Relaxed structures from a DFT study of the gas-phase addition MoO2Br2 + SiH4 → Mo(SiH3O)(OH)Br2

They can include metastable forms and fragments. Learned potentials proposed many of the starting structures.

A free molecule (2 Br, 4 H, 1 Mo, 2 O and 1 Si atoms, triplet), relaxed in ωB97X-D3(BJ):
10
pbc="F F F"
Mo -0.391 0.707 1.085
Br 0.222 2.166 -0.728
Br 0.902 1.574 2.908
O -2.22 1.032 1.101
H -2.601 1.648 0.456
O 0.102 -0.941 0.404
Si 0.841 -1.43 -1.01
H -0.024 -1.083 -2.162
H 1.006 -2.9 -0.918
H 2.163 -0.772 -1.136

A free molecule (2 Br, 4 H, 1 Mo, 2 O and 1 Si atoms, singlet), relaxed in ωB97X-D3(BJ):
10
pbc="F F F"
Mo 0.219 1.305 -0.186
Br 2.256 0.037 -0.317
Br 0.307 2.629 -2.182
O 0.553 2.235 1.387
H 1.414 2.145 1.825
O -1.02 -0.055 -0.085
Si -0.937 -1.722 -0.108
H -0.299 -2.169 -1.367
H -0.161 -2.188 1.065
H -2.332 -2.218 -0.032
